Relaxed surfaces of FeSb2 (Pnnm)

Miller indices refer to the conventional cell with roughly a = 5.8 Å, b = 6.5 Å, c = 3.2 Å. A slab's termination, or an adsorbate's site, needn't be the most stable one. Unless it was free, the lattice is the bulk crystal's, which may come from another functional.

A (001) slab with C added as an adsorbate (1 C, 8 Fe and 16 Sb atoms, net moment 0.6 μB), relaxed in RPBE with the first 15 atoms held:
25
Lattice="5.8194 0 0 0 6.5734 0 0 0 25.9667" pbc="T T F"
Sb 1.114 2.306 5.992
Sb 4.706 4.267 5.992
Fe 0 0 6.084
Sb 3.995 0.994 7.515
Sb 1.824 5.579 7.515
Fe 2.91 3.287 7.596
Fe 0 0 9.158
Sb 1.122 2.336 9.238
Sb 4.698 4.238 9.238
Sb 4.065 0.943 10.888
Fe 2.91 3.287 10.866
Sb 1.754 5.631 10.888
Fe 0 0 12.601
Sb 1.156 2.344 12.578
Sb 4.664 4.229 12.578
Fe 2.918 3.286 14.231
Sb 3.995 0.958 14.311
Sb 1.787 5.595 14.297
Sb 1.004 2.298 15.756
Sb 4.738 4.306 15.817
Fe 5.794 6.557 15.908
Fe 3.172 2.718 16.848
C 2.493 3.916 17.715
Sb 1.628 5.932 17.915
Sb 4.255 0.725 18.025

A (001) slab with C added as an adsorbate (1 C, 8 Fe and 16 Sb atoms, net moment 0.7 μB), relaxed in RPBE with the first 15 atoms held:
25
Lattice="5.8194 0 0 0 6.5734 0 0 0 25.9667" pbc="T T F"
Sb 1.114 2.306 5.992
Sb 4.706 4.267 5.992
Fe 0 0 6.084
Sb 3.995 0.994 7.515
Sb 1.824 5.579 7.515
Fe 2.91 3.287 7.596
Fe 0 0 9.158
Sb 1.122 2.336 9.238
Sb 4.698 4.238 9.238
Sb 4.065 0.943 10.888
Fe 2.91 3.287 10.866
Sb 1.754 5.631 10.888
Fe 0 0 12.601
Sb 1.156 2.344 12.578
Sb 4.664 4.229 12.578
Sb 4.03 0.95 14.216
Sb 1.79 5.623 14.216
Fe 2.91 3.287 14.27
Fe 0 0 15.873
Sb 1.085 2.32 16.015
Sb 4.735 4.252 16.015
Sb 4.002 0.998 17.4
Sb 1.819 5.575 17.399
Fe 2.91 3.286 17.476
C 2.909 3.286 19.057

A (001) slab (8 Fe and 16 Sb atoms, net moment 4.7 μB), relaxed in RPBE with the first 15 atoms held:
24
Lattice="5.8194 0 0 0 6.5734 0 0 0 25.9667" pbc="T T F"
Sb 1.114 2.306 5.992
Sb 4.706 4.267 5.992
Fe 0 0 6.084
Sb 3.995 0.994 7.515
Sb 1.824 5.579 7.515
Fe 2.91 3.287 7.596
Fe 0 0 9.158
Sb 1.122 2.336 9.238
Sb 4.698 4.238 9.238
Sb 4.065 0.943 10.888
Fe 2.91 3.287 10.866
Sb 1.754 5.631 10.888
Fe 0 0 12.601
Sb 1.156 2.344 12.578
Sb 4.664 4.229 12.578
Sb 4.03 0.97 14.249
Fe 2.909 3.288 14.151
Sb 1.79 5.606 14.251
Fe 0 0.004 15.881
Sb 1.16 2.316 15.943
Sb 4.66 4.264 15.944
Fe 2.908 3.295 17.49
Sb 4.045 0.953 17.557
Sb 1.772 5.637 17.56

A (001) slab with O added as an adsorbate (8 Fe, 1 O and 16 Sb atoms, net moment 0.1 μB), relaxed in RPBE with the first 15 atoms held:
25
Lattice="5.8194 0 0 0 6.5734 0 0 0 25.9667" pbc="T T F"
Sb 1.114 2.306 5.992
Sb 4.706 4.267 5.992
Fe 0 0 6.084
Sb 3.995 0.994 7.515
Sb 1.824 5.579 7.515
Fe 2.91 3.287 7.596
Fe 0 0 9.158
Sb 1.122 2.336 9.238
Sb 4.698 4.238 9.238
Sb 4.065 0.943 10.888
Fe 2.91 3.287 10.866
Sb 1.754 5.631 10.888
Fe 0 0 12.601
Sb 1.156 2.344 12.578
Sb 4.664 4.229 12.578
Sb 4.01 0.955 14.263
Fe 2.92 3.289 14.294
Sb 1.769 5.604 14.319
Sb 1.061 2.274 15.768
Sb 4.763 4.259 15.86
Fe 5.785 6.565 15.944
Fe 2.851 3.315 17.22
Sb 4.068 1.063 17.569
Sb 1.47 6.178 18.014
O 2.019 4.269 18.452

A (001) slab with O added as an adsorbate (8 Fe, 1 O and 16 Sb atoms, net moment 0.7 μB), relaxed in RPBE with the first 15 atoms held:
25
Lattice="5.8194 0 0 0 6.5734 0 0 0 25.9667" pbc="T T F"
Sb 1.114 2.306 5.992
Sb 4.706 4.267 5.992
Fe 0 0 6.084
Sb 3.995 0.994 7.515
Sb 1.824 5.579 7.515
Fe 2.91 3.287 7.596
Fe 0 0 9.158
Sb 1.122 2.336 9.238
Sb 4.698 4.238 9.238
Sb 4.065 0.943 10.888
Fe 2.91 3.287 10.866
Sb 1.754 5.631 10.888
Fe 0 0 12.601
Sb 1.156 2.344 12.578
Sb 4.664 4.229 12.578
Sb 4.021 0.971 14.233
Fe 2.91 3.287 14.231
Sb 1.798 5.602 14.233
Fe 0 0 15.845
Sb 1.133 2.338 15.929
Sb 4.686 4.235 15.929
Sb 4.061 0.903 17.473
Fe 2.91 3.287 17.48
Sb 1.758 5.671 17.473
O 2.91 3.287 19.078
